Relaxed structures from a DFT study of Te on N's site at the intrinsic stacking fault on (111) in GaN (F-43m)

They can include metastable forms and reference structures, such as a clean host or a free molecule. Learned potentials proposed many of the starting structures, and made any amorphous part.

A guest at one site (Ga96N95Te, charge +1), relaxed in r2SCAN:
192
Lattice="9.543 -5.5097 0 0 11.0193 0 0 0 20.7713" pbc="T T T"
Ga 6.363 0 0.007
Ga 3.182 5.509 0.007
N 7.948 -2.755 1.937
N 4.756 -2.746 1.938
N 0.001 0 1.932
N 3.184 0.004 1.937
N 1.596 2.754 1.937
N 4.789 2.764 1.938
N 7.956 2.75 1.937
N 0.001 5.49 1.938
N 6.36 5.514 1.937
N 1.588 8.26 1.937
N 6.363 0 1.956
N 3.182 5.509 1.956
Ga 6.345 -3.663 2.556
Ga 1.594 -0.92 2.56
Ga 4.767 -0.914 2.59
Ga 7.952 -0.925 2.59
Ga 0.001 1.84 2.56
Ga 3.199 1.846 2.556
Ga 6.369 1.838 2.59
Ga 1.592 4.585 2.59
Ga 4.777 4.595 2.59
Ga 7.95 4.589 2.56
Ga 0.001 7.325 2.556
Ga 3.175 7.348 2.59
N 6.325 -3.652 4.497
N 1.592 -0.919 4.51
N 4.762 -0.911 4.544
N 7.951 -0.932 4.544
N 0.001 1.837 4.51
N 6.375 1.841 4.544
N 3.219 1.858 4.497
N 1.593 4.578 4.544
N 4.782 4.599 4.544
N 7.952 4.591 4.51
N 0.001 7.302 4.497
N 3.169 7.351 4.544
Ga 7.908 -4.565 5.077
Ga 1.637 0.944 5.077
Ga 0.001 9.13 5.077
Ga 3.173 -1.832 5.184
Ga 6.35 -1.833 5.177
Ga 4.782 0.927 5.177
Ga 7.956 0.904 5.177
Ga 0.001 3.663 5.184
Ga 3.195 3.677 5.177
Ga 6.371 3.677 5.184
Ga 1.588 6.414 5.177
Ga 4.762 6.437 5.177
N 7.897 -4.56 7.02
N 1.647 0.95 7.02
N 0.001 9.118 7.02
N 3.166 -1.828 7.148
N 6.348 -1.837 7.131
N 4.78 0.93 7.131
N 7.96 0.905 7.131
N 0.001 3.654 7.148
N 3.196 3.673 7.131
N 6.378 3.682 7.148
N 1.584 6.415 7.131
N 4.765 6.44 7.131
Ga 0.001 0 7.273
Ga 7.936 -2.754 7.772
Ga 4.759 -2.748 7.788
Ga 3.191 0.013 7.772
Ga 6.363 0 7.766
Ga 7.96 2.739 7.772
Ga 1.608 2.756 7.772
Ga 4.785 2.762 7.788
Ga 0.001 5.494 7.788
Ga 3.182 5.509 7.766
Ga 6.353 5.523 7.772
Ga 1.584 8.249 7.772
N 4.749 -2.742 9.744
N 7.89 -2.674 9.739
Te 0.001 0 9.699
N 3.283 0.014 9.739
N 6.363 0 9.715
N 7.914 2.659 9.739
N 1.654 2.836 9.739
N 4.795 2.768 9.744
N 0.001 5.482 9.744
N 3.182 5.509 9.715
N 6.261 5.523 9.739
N 1.63 8.169 9.739
Ga 3.165 -1.828 10.404
Ga 6.302 -1.781 10.396
Ga 7.935 0.838 10.396
Ga 4.85 0.942 10.396
Ga 0.001 3.654 10.404
Ga 3.242 3.728 10.396
Ga 6.379 3.682 10.404
Ga 1.609 6.348 10.396
Ga 4.694 6.452 10.396
Ga 7.58 -4.376 10.558
Ga 1.964 1.133 10.558
Ga 0.001 8.751 10.558
N 6.352 -1.829 12.346
N 4.784 0.923 12.346
N 7.951 0.905 12.346
N 3.192 3.68 12.346
N 1.593 6.415 12.346
N 4.76 6.433 12.346
N 7.898 -4.56 12.433
N 3.173 -1.832 12.352
N 1.645 0.949 12.433
N 0 3.663 12.352
N 6.371 3.677 12.352
N 0 9.119 12.433
Ga 4.769 -2.753 13.003
Ga 7.944 -2.718 13.045
Ga 0.001 0 12.978
Ga 3.218 -0.012 13.045
Ga 6.362 0 13.014
Ga 7.925 2.728 13.045
Ga 1.6 2.792 13.045
Ga 4.775 2.756 13.003
Ga 0 5.505 13.003
Ga 3.181 5.509 13.014
Ga 6.326 5.498 13.045
Ga 1.619 8.238 13.045
N 4.774 -2.756 14.945
N 0 0 14.924
N 4.77 2.753 14.945
N 0 5.512 14.945
N 7.951 -2.743 14.971
N 3.193 -0.005 14.971
N 6.362 0 14.951
N 7.943 2.747 14.971
N 1.593 2.767 14.971
N 3.181 5.509 14.951
N 6.351 5.504 14.971
N 1.601 8.256 14.971
Ga 6.361 -3.673 15.605
Ga 1.59 -0.918 15.596
Ga 4.78 -0.925 15.61
Ga 7.955 -0.908 15.61
Ga 0 1.835 15.596
Ga 3.183 1.837 15.605
Ga 6.353 1.832 15.61
Ga 1.589 4.601 15.61
Ga 4.764 4.584 15.61
Ga 7.954 4.592 15.596
Ga 0 7.344 15.605
Ga 3.191 7.342 15.61
N 6.361 -3.672 17.544
N 1.589 -0.917 17.534
N 4.775 -0.92 17.546
N 7.953 -0.916 17.546
N 0 1.833 17.534
N 3.183 1.837 17.544
N 6.36 1.835 17.546
N 1.591 4.594 17.546
N 4.769 4.59 17.546
N 7.955 4.592 17.534
N 0 7.344 17.544
N 3.184 7.344 17.546
Ga 7.953 -4.592 18.181
Ga 3.179 -1.836 18.182
Ga 6.363 -1.837 18.191
Ga 1.591 0.918 18.181
Ga 4.772 0.917 18.191
Ga 7.952 0.919 18.191
Ga 0 3.67 18.182
Ga 3.181 3.673 18.191
Ga 6.365 3.674 18.182
Ga 1.592 6.428 18.191
Ga 4.772 6.427 18.191
Ga 0 9.182 18.181
N 7.952 -4.591 20.123
N 3.177 -1.834 20.122
N 6.36 -1.835 20.132
N 1.592 0.918 20.123
N 4.775 0.919 20.132
N 7.953 0.915 20.132
N 0 3.667 20.122
N 3.184 3.674 20.132
N 6.367 3.675 20.122
N 1.591 6.424 20.132
N 4.769 6.429 20.132
N 0 9.181 20.123
Ga 4.764 -2.751 20.766
Ga 7.951 -2.755 20.763
Ga 0.001 0 20.759
Ga 3.183 0.001 20.763
Ga 1.593 2.755 20.763
Ga 4.78 2.759 20.766
Ga 7.954 2.753 20.763
Ga 0.001 5.5 20.766
Ga 6.362 5.511 20.763
Ga 1.59 8.263 20.763

A guest at one site (Ga96N95Te, charge +1), relaxed in r2SCAN:
192
Lattice="9.543 -5.5097 0 0 11.0193 0 0 0 20.7713" pbc="T T T"
Ga 4.773 -2.756 0.007
Ga 7.958 -2.758 0.019
Ga 0.001 0 0.013
Ga 3.181 0 0.013
Ga 6.364 -0.001 0.007
Ga 1.591 2.754 0.013
Ga 4.767 2.752 0.019
Ga 7.952 2.753 0.007
Ga 0 5.511 0.007
Ga 3.182 5.511 0.007
Ga 6.361 5.509 0.007
Ga 1.591 8.27 0.019
N 6.362 0.002 1.949
N 7.955 2.754 1.949
N -0.001 5.508 1.949
N 3.183 5.508 1.949
N 6.363 5.511 1.949
N 4.77 8.264 1.949
N 7.954 -2.756 1.96
N 0.001 0 1.956
N 3.181 0 1.956
N 1.591 2.754 1.956
N 4.771 2.754 1.96
N 1.591 8.266 1.96
Ga 6.359 -3.671 2.591
Ga 1.591 -0.917 2.596
Ga 4.773 -0.919 2.591
Ga 7.95 -0.916 2.591
Ga 0.002 1.836 2.596
Ga 3.18 1.836 2.596
Ga 6.366 1.838 2.591
Ga 1.591 4.593 2.591
Ga 4.775 4.593 2.591
Ga 7.952 4.591 2.591
Ga 0 7.342 2.591
Ga 3.182 7.342 2.591
N 6.354 -3.667 4.535
N 1.591 -0.918 4.545
N 4.772 -0.918 4.539
N 7.944 -0.914 4.535
N 0 1.837 4.545
N 3.182 1.837 4.545
N 6.371 1.842 4.535
N 1.591 4.591 4.539
N 4.781 4.596 4.535
N 7.954 4.592 4.539
N 0.001 7.336 4.535
N 3.181 7.336 4.535
Ga 7.941 -4.586 5.162
Ga 6.36 -1.835 5.183
Ga 9.532 -1.829 5.163
Ga 1.591 0.918 5.179
Ga 4.784 0.924 5.163
Ga 7.953 0.918 5.182
Ga 3.193 3.681 5.163
Ga 6.365 3.674 5.183
Ga 1.591 6.425 5.183
Ga 4.772 6.428 5.182
Ga -0.001 9.169 5.163
Ga 3.183 9.169 5.162
N 6.364 -1.838 7.137
N 9.521 -1.819 7.107
N 4.799 0.928 7.107
N 7.953 0.918 7.133
N 9.539 3.645 7.107
N 3.204 3.691 7.107
N 6.361 3.672 7.137
N 1.591 6.43 7.137
N 4.772 6.428 7.133
N 7.926 6.438 7.107
N 3.186 9.155 7.107
N 1.591 0.918 7.155
Ga 3.238 -0.033 7.687
Ga 1.591 2.82 7.687
Ga 9.487 5.477 7.687
Ga 7.954 -2.756 7.777
Ga 6.372 -0.004 7.776
Ga 9.542 0.01 7.776
Ga 7.945 2.748 7.776
Ga 4.771 2.754 7.777
Ga 3.183 5.519 7.776
Ga 6.353 5.506 7.776
Ga 1.591 8.266 7.777
Ga 4.78 8.258 7.776
N 3.242 -0.035 9.625
N 1.591 2.825 9.625
N 9.483 5.475 9.625
N 4.784 -2.758 9.728
N 7.969 -2.764 9.74
N 6.371 -0.008 9.728
N 4.756 2.746 9.74
N 7.942 2.751 9.728
N 0.003 5.521 9.728
N 3.179 5.521 9.728
N 6.354 5.501 9.728
N 1.591 8.282 9.74
Ga 1.591 0.918 9.842
Ga 3.199 -1.838 10.369
Ga 6.373 -1.843 10.375
Ga 4.782 0.904 10.369
Ga 7.953 0.918 10.366
Ga 0.007 3.689 10.369
Ga 3.175 3.689 10.369
Ga 6.352 3.667 10.375
Ga 9.526 3.671 10.369
Ga 1.591 6.44 10.375
Ga 4.772 6.428 10.366
Ga 7.943 6.414 10.369
N 6.387 -1.851 12.33
N 9.507 -1.74 12.336
Te 1.591 0.918 12.291
N 4.873 0.901 12.336
N 7.953 0.918 12.316
N 9.478 3.593 12.336
N 6.338 3.659 12.33
N 3.218 3.769 12.336
N 4.772 6.428 12.316
N 7.851 6.411 12.336
N 1.591 6.456 12.33
N 3.247 9.103 12.336
Ga 7.968 -2.764 12.985
Ga 6.439 -0.03 12.99
Ga 9.531 0.082 12.99
Ga 4.757 2.746 12.985
Ga 7.888 2.703 12.99
Ga 6.285 5.479 12.99
Ga 3.194 5.591 12.99
Ga 4.837 8.213 12.99
Ga 1.591 8.282 12.985
Ga 3.549 -0.212 13.158
Ga 1.591 3.179 13.158
Ga 9.176 5.298 13.158
N 4.793 -2.762 14.942
N 7.964 -2.761 14.931
N 6.379 -0.015 14.942
N 4.761 2.748 14.931
N 7.931 2.748 14.942
N 0.005 5.531 14.942
N 3.176 5.531 14.942
N 6.346 5.494 14.942
N 1.591 8.277 14.931
N 3.239 -0.033 15.038
N 1.591 2.821 15.038
N 9.486 5.476 15.038
Ga 9.536 -3.669 15.614
Ga 7.973 -0.923 15.595
Ga 3.189 1.841 15.614
Ga 6.349 1.822 15.595
Ga 9.538 1.856 15.595
Ga 4.752 4.587 15.595
Ga 6.376 7.331 15.595
Ga 3.187 7.366 15.595
Ga 1.591 10.092 15.614
Ga 4.832 -0.953 15.669
Ga 7.893 4.557 15.669
Ga 1.591 4.66 15.669
N 7.962 -0.922 17.537
N 6.355 1.831 17.537
N 9.542 1.846 17.537
N 4.763 4.588 17.537
N 6.37 7.34 17.537
N 3.183 7.355 17.537
N 1.591 -0.918 17.551
N 4.793 -0.931 17.586
N 0 1.836 17.551
N 3.181 1.836 17.551
N 1.591 4.616 17.586
N 7.932 4.579 17.586
Ga 3.183 -1.835 18.203
Ga 6.384 -1.849 18.209
Ga 1.591 0.918 18.199
Ga 4.772 0.916 18.203
Ga 7.953 0.918 18.184
Ga 0.003 3.674 18.203
Ga 3.179 3.674 18.203
Ga 6.341 3.661 18.209
Ga 9.542 3.675 18.203
Ga 4.772 6.428 18.184
Ga 7.953 6.426 18.203
Ga 1.591 6.453 18.209
N 7.954 -4.592 20.141
N 3.181 -1.836 20.141
N 6.371 -1.841 20.144
N 1.591 0.918 20.139
N 4.771 0.918 20.141
N 7.953 0.918 20.126
N 0.001 3.673 20.141
N 3.181 3.673 20.141
N 6.354 3.668 20.144
N 1.591 6.437 20.144
N 4.772 6.428 20.126
N 0.001 9.183 20.141

A guest at one site (Ga96N95Te, charge +1), relaxed in r2SCAN:
192
Lattice="9.543 -5.5097 0 0 11.0193 0 0 0 20.7713" pbc="T T T"
N 7.916 -2.733 1.901
N -0.001 0 1.918
N 3.183 0 1.918
N 6.355 0.008 1.945
N 9.541 -0.01 1.945
N 1.591 2.756 1.918
N 4.809 2.776 1.901
N 7.963 2.758 1.945
N 3.184 5.5 1.945
N 6.37 5.517 1.945
N 1.591 8.222 1.901
N 4.762 8.268 1.945
Ga 9.497 -3.646 2.486
Ga 3.228 1.864 2.486
Ga 1.591 10.048 2.486
Ga 6.353 -3.666 2.58
Ga 4.768 -0.916 2.583
Ga 7.942 -0.914 2.58
Ga 6.372 1.844 2.58
Ga 1.591 4.587 2.583
Ga 4.783 4.596 2.58
Ga 7.957 4.594 2.583
Ga 0.002 7.335 2.58
Ga 3.18 7.335 2.58
N 9.486 -3.639 4.434
N 3.239 1.87 4.434
N 1.591 10.035 4.434
N 6.358 -3.666 4.535
N 4.77 -0.917 4.544
N 7.945 -0.918 4.535
N 6.366 1.843 4.535
N 1.591 4.589 4.544
N 4.779 4.592 4.535
N 7.955 4.593 4.544
N 0.004 7.34 4.535
N 3.178 7.34 4.535
Ga 1.591 0.919 4.676
Ga 6.363 -1.837 5.19
Ga 9.539 -1.824 5.175
Ga 4.785 0.916 5.175
Ga 7.953 0.919 5.169
Ga 3.186 3.686 5.175
Ga 6.362 3.673 5.19
Ga 9.535 3.664 5.175
Ga 1.591 6.429 5.19
Ga 4.772 6.428 5.169
Ga 7.94 6.426 5.175
Ga 3.19 9.173 5.175
N 6.379 -1.846 7.148
N 9.494 -1.745 7.144
Te 1.591 0.919 7.098
N 4.875 0.916 7.144
N 7.953 0.919 7.118
N 9.489 3.585 7.144
N 6.346 3.664 7.148
N 3.231 3.764 7.144
N 1.591 6.447 7.148
N 4.772 6.428 7.118
N 7.849 6.425 7.144
N 3.236 9.095 7.144
Ga 7.96 -2.759 7.818
Ga 6.439 -0.02 7.803
Ga 9.522 0.077 7.803
Ga 7.897 2.699 7.803
Ga 4.765 2.751 7.818
Ga 6.286 5.49 7.803
Ga 3.202 5.586 7.803
Ga 4.828 8.208 7.803
Ga 1.591 8.273 7.818
Ga 3.556 -0.216 7.951
Ga 1.591 3.187 7.951
Ga 9.169 5.294 7.951
N 7.958 -2.757 9.762
N 3.236 -0.032 9.831
N 6.373 -0.004 9.752
N 9.542 0.012 9.752
N 7.944 2.748 9.752
N 1.591 2.819 9.831
N 4.767 2.752 9.762
N 3.183 5.521 9.752
N 6.351 5.506 9.752
N 9.488 5.478 9.831
N 1.591 8.27 9.762
N 4.781 8.257 9.752
Ga 6.363 -1.837 10.413
Ga 1.591 0.919 10.376
Ga 7.953 0.919 10.42
Ga 6.362 3.673 10.413
Ga 1.591 6.429 10.413
Ga 4.772 6.428 10.42
Ga 9.515 -1.812 10.451
Ga 4.807 0.931 10.451
Ga 9.536 3.637 10.451
Ga 3.21 3.698 10.451
Ga 7.918 6.44 10.451
Ga 3.188 9.146 10.451
N 1.591 0.918 12.322
N 7.942 -4.584 12.376
N 6.359 -1.835 12.353
N 9.532 -1.83 12.376
N 4.782 0.925 12.376
N 7.953 0.918 12.356
N 3.192 3.679 12.376
N 6.365 3.675 12.353
N 1.591 6.425 12.353
N 4.772 6.428 12.356
N 0.001 9.17 12.376
N 3.181 9.17 12.376
Ga 4.776 -2.758 13.012
Ga 7.944 -2.75 13.019
Ga 0.002 0.001 12.991
Ga 3.18 0.001 12.991
Ga 6.367 -0.002 13.012
Ga 1.591 2.753 12.991
Ga 4.78 2.76 13.019
Ga 7.948 2.752 13.012
Ga 0 5.515 13.012
Ga 3.182 5.515 13.012
Ga 6.357 5.508 13.012
Ga 1.591 8.255 13.019
N 4.773 -2.756 14.948
N 0.003 0.002 14.933
N 3.179 0.002 14.933
N 6.364 0 14.948
N 1.591 2.752 14.933
N 7.952 2.754 14.948
N 0 5.511 14.948
N 3.182 5.511 14.948
N 6.361 5.51 14.948
N 7.949 -2.753 14.954
N 4.775 2.757 14.954
N 1.591 8.261 14.954
Ga 1.591 -0.917 15.583
Ga 4.769 -0.916 15.583
Ga 7.953 -0.916 15.596
Ga 0.001 1.836 15.583
Ga 3.181 1.836 15.583
Ga 6.364 1.836 15.596
Ga 9.542 1.836 15.596
Ga 1.591 4.588 15.583
Ga 4.772 4.593 15.596
Ga 7.956 4.593 15.583
Ga 3.183 7.345 15.596
Ga 6.361 7.346 15.596
N 6.359 -3.672 17.536
N 1.591 -0.918 17.526
N 4.767 -0.915 17.524
N 7.95 -0.916 17.536
N 0 1.837 17.526
N 3.181 1.837 17.526
N 6.365 1.838 17.536
N 1.591 4.586 17.524
N 4.774 4.594 17.536
N 7.958 4.594 17.524
N 0 7.343 17.536
N 3.182 7.343 17.536
Ga 7.952 -4.59 18.167
Ga 3.181 -1.837 18.167
Ga 6.355 -1.832 18.169
Ga 1.591 0.919 18.163
Ga 4.772 0.92 18.167
Ga 7.953 0.919 18.182
Ga -0.001 3.673 18.167
Ga 3.183 3.673 18.167
Ga 6.37 3.678 18.169
Ga 1.591 6.419 18.169
Ga 4.772 6.428 18.182
Ga 0.001 9.182 18.167
N 7.951 -4.587 20.112
N 6.347 -1.827 20.112
N 9.539 -1.837 20.112
N 1.591 0.919 20.11
N 4.774 0.923 20.112
N 7.953 0.919 20.13
N 3.186 3.673 20.112
N 6.378 3.682 20.112
N 1.591 6.41 20.112
N 4.772 6.428 20.13
N 0.003 9.179 20.112
N 3.179 9.179 20.112
Ga 7.936 -2.745 20.731
Ga 3.184 -0.001 20.737
Ga 1.591 2.758 20.737
Ga 4.789 2.765 20.731
Ga 9.54 5.508 20.737
Ga 1.591 8.245 20.731
Ga 6.358 0.004 20.763
Ga 9.542 -0.005 20.763
Ga 7.958 2.757 20.763
Ga 3.183 5.504 20.763
Ga 6.366 5.514 20.763
Ga 4.766 8.266 20.763

A guest at one site (Ga96N95Te, charge +1), relaxed in r2SCAN:
192
Lattice="9.543 -5.5097 0 0 11.0193 0 0 0 20.7713" pbc="T T T"
Ga 4.793 -2.767 0.034
Ga 7.956 -2.755 0.029
Ga 0.001 0 0.024
Ga 3.181 -0.002 0.029
Ga 6.363 0 0.01
Ga 4.752 2.743 0.034
Ga 1.589 2.755 0.029
Ga 7.952 2.757 0.029
Ga 0.001 5.533 0.035
Ga 3.182 5.51 0.01
Ga 6.364 5.507 0.029
Ga 1.593 8.266 0.029
N 4.781 -2.76 1.97
N 7.954 -2.756 1.967
N 0.001 0 1.965
N 3.181 0 1.967
N 6.363 0 1.952
N 4.764 2.75 1.97
N 1.591 2.754 1.967
N 7.954 2.756 1.967
N 0.001 5.519 1.97
N 3.182 5.509 1.952
N 6.364 5.509 1.967
N 1.591 8.265 1.967
Ga 6.368 -3.676 2.617
Ga 1.59 -0.918 2.611
Ga 4.775 -0.919 2.603
Ga 7.953 -0.916 2.603
Ga 0.001 1.835 2.611
Ga 3.177 1.833 2.617
Ga 6.361 1.835 2.603
Ga 1.592 4.593 2.603
Ga 4.77 4.591 2.603
Ga 7.954 4.592 2.611
Ga 3.183 7.344 2.603
Ga 0.001 7.352 2.617
N 4.773 -0.917 4.546
N 7.951 -0.918 4.546
N 6.364 1.835 4.546
N 1.593 4.591 4.546
N 4.771 4.593 4.546
N 3.181 7.344 4.546
N 6.365 -3.675 4.559
N 1.59 -0.918 4.556
N 0.001 1.835 4.556
N 3.179 1.835 4.559
N 7.954 4.592 4.556
N 0.001 7.349 4.559
Ga 7.955 -4.592 5.198
Ga 3.185 -1.839 5.183
Ga 6.361 -1.835 5.189
Ga 1.59 0.917 5.198
Ga 4.775 0.919 5.189
Ga 7.952 0.916 5.189
Ga 0.001 3.677 5.183
Ga 3.183 3.675 5.189
Ga 6.359 3.671 5.183
Ga 1.592 6.425 5.189
Ga 4.77 6.428 5.189
Ga 0.001 9.184 5.198
N 3.188 -1.84 7.127
N 6.358 -1.833 7.134
N 4.778 0.92 7.134
N 7.952 0.912 7.134
N 0.001 3.68 7.127
N 3.186 3.677 7.134
N 6.356 3.669 7.127
N 1.592 6.422 7.134
N 4.767 6.43 7.134
N 7.953 -4.591 7.151
N 1.592 0.918 7.151
N 0.001 9.182 7.151
Ga 4.775 -2.756 7.78
Ga 7.953 -2.74 7.762
Ga 0.001 0 7.786
Ga 3.195 -0.007 7.762
Ga 6.363 0 7.782
Ga 7.94 2.747 7.762
Ga 1.592 2.77 7.762
Ga 4.77 2.753 7.78
Ga 0.001 5.512 7.78
Ga 3.182 5.51 7.782
Ga 6.35 5.502 7.762
Ga 1.604 8.256 7.762
N 4.775 -2.757 9.731
N 7.951 -2.726 9.704
N 3.208 -0.012 9.704
N 6.363 0 9.731
N 7.93 2.738 9.704
N 1.594 2.783 9.705
N 4.769 2.753 9.731
N 0.001 5.513 9.731
N 3.182 5.509 9.731
N 6.337 5.497 9.704
N 1.615 8.248 9.704
N 0.001 0 9.764
Ga 7.894 -4.558 10.285
Ga 1.65 0.952 10.285
Ga 0.001 9.115 10.285
Ga 3.186 -1.839 10.367
Ga 6.358 -1.831 10.371
Ga 4.78 0.919 10.371
Ga 7.95 0.911 10.371
Ga 0.001 3.678 10.367
Ga 3.187 3.679 10.371
Ga 6.359 3.671 10.367
Ga 1.594 6.42 10.371
Ga 4.764 6.429 10.371
N 7.889 -4.555 12.23
N 1.655 0.955 12.23
N 0.001 9.109 12.23
N 3.181 -1.837 12.325
N 6.359 -1.834 12.324
N 4.777 0.92 12.324
N 7.952 0.913 12.324
N 0.001 3.672 12.325
N 3.185 3.676 12.324
N 6.363 3.673 12.325
N 1.592 6.423 12.324
N 4.768 6.429 12.324
Ga 0.001 0 12.427
Ga 4.776 -2.757 12.968
Ga 7.951 -2.741 12.964
Ga 3.194 -0.005 12.964
Ga 6.363 0 12.96
Ga 7.942 2.746 12.964
Ga 1.593 2.768 12.964
Ga 4.769 2.753 12.968
Ga 0.001 5.513 12.968
Ga 3.182 5.509 12.96
Ga 6.35 5.504 12.964
Ga 1.602 8.256 12.964
N 4.79 -2.766 14.925
N 7.908 -2.662 14.932
Te 0.001 0 14.876
N 3.285 -0.008 14.932
N 6.363 0 14.911
N 4.754 2.744 14.925
N 7.895 2.669 14.932
N 1.636 2.848 14.932
N 0.001 5.531 14.925
N 3.182 5.51 14.911
N 6.26 5.502 14.932
N 1.649 8.179 14.932
Ga 6.37 -3.678 15.59
Ga 4.848 -0.945 15.588
Ga 7.938 -0.84 15.588
Ga 3.174 1.832 15.59
Ga 6.302 1.784 15.588
Ga 4.696 4.565 15.588
Ga 1.606 4.67 15.588
Ga 3.243 7.294 15.588
Ga 0.001 7.355 15.59
Ga 1.957 -1.13 15.743
Ga 0.001 2.259 15.743
Ga 7.587 4.38 15.743
N 6.372 -3.678 17.533
N 4.788 -0.933 17.54
N 7.958 -0.897 17.54
N 3.173 1.831 17.533
N 6.342 1.83 17.54
N 1.587 4.612 17.54
N 4.756 4.577 17.54
N 3.202 7.339 17.54
N 0.001 7.356 17.533
N 1.649 -0.952 17.628
N 0.001 1.903 17.628
N 7.896 4.558 17.628
Ga 7.946 -4.588 18.207
Ga 6.382 -1.841 18.194
Ga 1.598 0.922 18.207
Ga 4.759 0.904 18.194
Ga 7.947 0.936 18.194
Ga 3.163 3.669 18.194
Ga 1.597 6.446 18.194
Ga 4.785 6.413 18.194
Ga 0.001 9.175 18.207
Ga 3.239 -1.87 18.264
Ga 6.305 3.64 18.264
Ga 0.001 3.739 18.264
N 7.954 -4.592 20.146
N 6.371 -1.84 20.136
N 1.591 0.918 20.146
N 4.765 0.912 20.136
N 7.952 0.927 20.136
N 3.173 3.67 20.136
N 1.593 6.437 20.136
N 4.779 6.422 20.136
N 0.001 9.183 20.146
N 3.202 -1.849 20.182
N 0.001 3.697 20.182
N 6.342 3.661 20.182
